Relaxed structures from a DFT study of the etch step (*O)2SiF2 + NH3(g) → (*O)SiF2(NH2) + *OH (NH3 breaking the Si-O back bond; once the site has reacted with 1 HF) on amorphous SiO2 with 4.1 OH per nm²

They can include metastable forms, forms that only their symmetry keeps from distorting, and reference structures, such as a clean host or a free molecule. Many lattices were held, and may come from another functional. Learned potentials proposed many of the starting structures, and made any amorphous part.

A slab (2 F, 15 H, 1 N, 59 O and 29 Si atoms), relaxed in r2SCAN+rVV10 with the first 34 atoms held:
106
Lattice="12.0481 0 0 -0.1842 12.0409 0 0 0 27.5" pbc="T T F"
H 6.495 8.504 6
H 1.397 2.37 6.221
H 5.891 4.253 6.189
H 11.44 11.547 6.235
O 0.269 11.591 6.618
O 0.771 2.226 6.933
O 8.161 3.645 7.092
H 10.633 4.226 7.212
Si 6.606 3.958 7.436
Si 6.571 8.685 7.449
Si 0.771 0.764 7.654
O 7.192 10.182 7.743
H 2.94 4.14 7.884
Si 9.444 3.98 8.027
O 5.941 2.668 8.148
O 7.549 7.546 8.092
O 5.076 8.57 8.086
O 2.237 0.405 8.21
O 6.488 5.182 8.481
O 9.145 0.083 8.704
O 11.695 0.874 8.784
O 9.067 5.368 8.81
O 3.884 10.753 8.875
O 9.703 2.679 8.951
Si 7.654 6.183 8.968
Si 7.948 10.878 9
Si 3.326 0.06 9.347
Si 10.2 1.178 9.301
Si 4.285 9.267 9.312
O 8.806 9.659 9.647
O 2.968 8.441 9.835
O 6.863 11.426 10.101
O 5.329 9.28 10.562
O 2.308 11.819 10.685
Si 2.962 4.263 9.35
O 2.976 5.863 9.482
Si 5.355 2.513 9.646
O 4.481 1.15 9.66
O 4.335 3.708 10.006
O 1.737 3.565 10.187
O 7.366 6.451 10.544
O 6.623 2.646 10.636
Si 2.869 7.015 10.579
O 10.261 1.012 10.902
Si 9.268 9.538 11.201
O 1.455 6.78 11.338
O 10.826 9.883 11.375
O 4.175 7.022 11.556
Si 1.299 3.229 11.725
Si 7.144 11.554 11.715
O 11.741 3.033 11.778
O 8.995 8.06 11.78
O 9.079 3.128 11.864
Si 4.973 8.408 11.909
Si 10.393 2.169 12.035
Si 7.542 2.569 11.973
Si 7.675 7.144 11.966
O 8.394 10.594 12.053
Si 2.061 0.261 12.157
O 7.713 0.988 12.22
O 2.056 1.886 12.257
O 0.373 11.761 12.318
O 6.421 8.036 12.495
O 1.694 4.511 12.667
Si 11.651 10.388 12.664
O 5.942 11.159 12.737
Si 1.22 6.065 12.775
O 3.966 9.221 12.867
O 0.61 9.184 13.051
O 6.829 3.305 13.221
O 7.949 6.094 13.17
O 11.74 6.129 13.334
O 2.799 11.595 13.288
H 7.115 4.218 13.377
O 10.43 1.463 13.481
O 2.047 7.02 13.819
O 10.677 10.814 13.889
Si 3.42 10.259 13.978
Si 1.289 8.395 14.304
Si 6.031 11.287 14.375
Si 10.698 0.265 14.54
O 6.305 0.807 14.799
Si 8.184 6.49 14.757
Si 11.293 6.538 14.867
O 9.737 6.886 14.918
O 2.345 9.458 14.912
O 4.638 10.691 14.934
O 7.254 10.426 14.988
H 7.303 8.591 15.141
H 8.075 10.937 15.198
O 0.012 0.714 15.312
O 7.213 7.633 15.31
O 0.108 7.875 15.289
O 9.42 0.095 15.524
O 7.855 5.121 15.579
H 8.971 0.935 15.843
H 8.328 3.098 15.764
F 5.435 3.017 15.862
O 11.532 5.314 15.899
H 0.317 0.154 16.029
Si 6.419 1.797 16.048
H 0.359 4.931 15.989
H 6.995 5.099 16.011
N 8.034 2.289 16.311
H 8.258 2.483 17.282
F 5.966 1.053 17.367

A slab (2 F, 15 H, 1 N, 59 O and 29 Si atoms), relaxed in r2SCAN+rVV10 with the first 34 atoms held:
106
Lattice="12.0481 0 0 -0.1842 12.0409 0 0 0 27.5" pbc="T T F"
H 6.495 8.504 6
H 1.397 2.37 6.221
H 5.891 4.253 6.189
H 11.44 11.547 6.235
O 0.269 11.591 6.618
O 0.771 2.226 6.933
O 8.161 3.645 7.092
H 10.633 4.226 7.212
Si 6.606 3.958 7.436
Si 6.571 8.685 7.449
Si 0.771 0.764 7.654
O 7.192 10.182 7.743
H 2.94 4.14 7.884
Si 9.444 3.98 8.027
O 5.941 2.668 8.148
O 7.549 7.546 8.092
O 5.076 8.57 8.086
O 2.237 0.405 8.21
O 6.488 5.182 8.481
O 9.145 0.083 8.704
O 11.695 0.874 8.784
O 9.067 5.368 8.81
O 3.884 10.753 8.875
O 9.703 2.679 8.951
Si 7.654 6.183 8.968
Si 7.948 10.878 9
Si 3.326 0.06 9.347
Si 10.2 1.178 9.301
Si 4.285 9.267 9.312
O 8.806 9.659 9.647
O 2.968 8.441 9.835
O 6.863 11.426 10.101
O 5.329 9.28 10.562
O 2.308 11.819 10.685
Si 2.962 4.265 9.349
O 2.974 5.865 9.478
Si 5.353 2.514 9.645
O 4.479 1.151 9.66
O 4.333 3.709 10.005
O 1.736 3.572 10.186
O 7.351 6.445 10.543
O 6.618 2.646 10.638
Si 2.871 7.015 10.577
O 10.266 1.019 10.903
Si 9.262 9.532 11.205
O 1.458 6.781 11.34
O 10.817 9.875 11.408
O 4.176 7.021 11.554
Si 1.295 3.237 11.723
Si 7.144 11.552 11.714
O 9.068 3.135 11.849
O 11.734 3.056 11.771
O 8.976 8.05 11.769
Si 4.967 8.41 11.908
Si 10.388 2.188 12.026
Si 7.535 2.569 11.975
Si 7.657 7.137 11.966
O 8.395 10.596 12.053
Si 2.058 0.263 12.156
O 7.707 0.988 12.221
O 2.042 1.888 12.252
O 0.376 11.752 12.331
O 6.411 8.035 12.505
O 1.698 4.514 12.67
Si 11.634 10.397 12.697
O 5.946 11.135 12.729
Si 1.245 6.072 12.784
O 3.949 9.227 12.852
O 0.578 9.182 13.098
O 6.83 3.312 13.224
O 7.924 6.08 13.171
H 7.083 4.241 13.333
O 2.808 11.609 13.287
O 11.77 6.135 13.362
O 10.43 1.5 13.48
O 2.078 7.038 13.81
O 10.665 10.855 13.916
Si 3.428 10.27 13.971
Si 1.322 8.403 14.318
Si 6.041 11.26 14.367
Si 10.667 0.311 14.554
Si 8.28 6.52 14.723
O 9.748 7.227 14.709
O 6.304 0.779 14.77
Si 11.242 6.668 14.818
O 2.36 9.479 14.918
O 4.648 10.673 14.931
O 7.253 10.387 14.984
H 7.222 8.462 15.205
H 8.065 10.901 15.204
O 12.016 0.772 15.345
O 0.178 7.864 15.339
O 7.189 7.501 15.362
O 9.369 0.16 15.514
O 8.377 5.128 15.562
H 8.086 3.171 15.72
H 8.899 0.99 15.818
F 5.203 2.88 15.809
O 11.169 5.434 15.889
H 0.296 0.196 16.04
Si 6.291 1.766 16.029
H 11.93 4.86 16.011
H 9.26 5.015 15.952
N 7.871 2.356 16.295
F 5.875 0.978 17.337
H 8.056 2.612 17.26

A slab (2 F, 15 H, 1 N, 59 O and 29 Si atoms), relaxed in r2SCAN+rVV10 with the first 34 atoms held:
106
Lattice="12.0481 0 0 -0.1842 12.0409 0 0 0 27.5" pbc="T T F"
H 6.495 8.504 6
H 1.397 2.37 6.221
H 5.891 4.253 6.189
H 11.44 11.547 6.236
O 0.269 11.59 6.618
O 0.771 2.226 6.933
O 8.161 3.645 7.092
H 10.634 4.226 7.212
Si 6.606 3.958 7.436
Si 6.571 8.685 7.449
Si 0.771 0.764 7.654
O 7.192 10.182 7.744
H 2.94 4.14 7.884
Si 9.444 3.98 8.027
O 5.941 2.668 8.148
O 7.549 7.546 8.092
O 5.076 8.57 8.086
O 2.237 0.405 8.21
O 6.488 5.182 8.481
O 9.145 0.083 8.704
O 11.695 0.874 8.784
O 9.067 5.368 8.81
O 3.884 10.753 8.875
O 9.703 2.679 8.951
Si 7.654 6.183 8.968
Si 7.948 10.878 9
Si 3.326 0.06 9.346
Si 10.2 1.178 9.301
Si 4.285 9.267 9.312
O 8.806 9.659 9.647
O 2.968 8.441 9.835
O 6.863 11.426 10.101
O 5.329 9.28 10.562
O 2.308 11.819 10.685
Si 2.964 4.27 9.348
O 2.986 5.868 9.491
Si 5.346 2.512 9.641
O 4.478 1.149 9.658
O 4.331 3.707 10.005
O 1.733 3.573 10.173
O 7.341 6.467 10.528
O 6.603 2.629 10.645
Si 2.873 7.021 10.587
O 10.279 1.053 10.906
Si 9.239 9.516 11.208
O 1.453 6.793 11.336
O 10.776 9.92 11.423
O 4.169 7.038 11.575
Si 1.294 3.253 11.713
Si 7.133 11.54 11.713
O 11.728 3.1 11.758
O 9.011 8.024 11.757
O 9.046 3.168 11.867
Si 4.994 8.409 11.924
Si 10.384 2.234 12.016
Si 7.542 2.534 11.954
Si 7.689 7.113 11.963
Si 2.043 0.268 12.149
O 8.315 10.511 12.079
O 7.82 0.958 12.151
O 2.027 1.896 12.248
O 0.347 11.785 12.305
O 6.436 7.999 12.522
O 1.714 4.526 12.655
Si 11.606 10.439 12.7
O 5.907 11.269 12.742
Si 1.221 6.074 12.773
O 4.02 9.243 12.899
O 8.019 6.005 13.074
O 0.541 9.229 13.114
O 6.727 3.112 13.226
O 11.738 6.116 13.324
O 2.775 11.593 13.274
O 10.436 1.566 13.484
O 2.025 7.052 13.814
H 7.267 3.625 13.879
O 10.643 10.942 13.921
Si 3.428 10.285 13.989
H 6.307 1.682 14.189
Si 1.267 8.418 14.323
Si 5.999 11.437 14.388
Si 10.815 0.405 14.538
Si 8.314 5.979 14.671
O 6.313 0.947 14.839
Si 11.345 6.479 14.879
O 2.357 9.458 14.91
O 4.619 10.794 14.943
O 8.263 4.387 14.974
O 9.755 6.662 14.965
O 7.192 10.558 15.042
H 8.056 10.979 15.14
O 0.219 0.663 15.208
O 0.088 7.861 15.305
O 7.188 6.743 15.544
H 7.153 7.705 15.514
H 0.379 1.509 15.637
O 9.629 0.419 15.671
H 8.288 3.884 15.814
O 11.789 5.263 15.86
H 7.281 1.853 16.27
H 0.455 5.423 16.48
N 8.012 2.269 16.856
Si 9.384 1.282 17.013
F 10.652 2.194 17.282
H 7.598 2.605 17.718
F 9.306 0.305 18.249
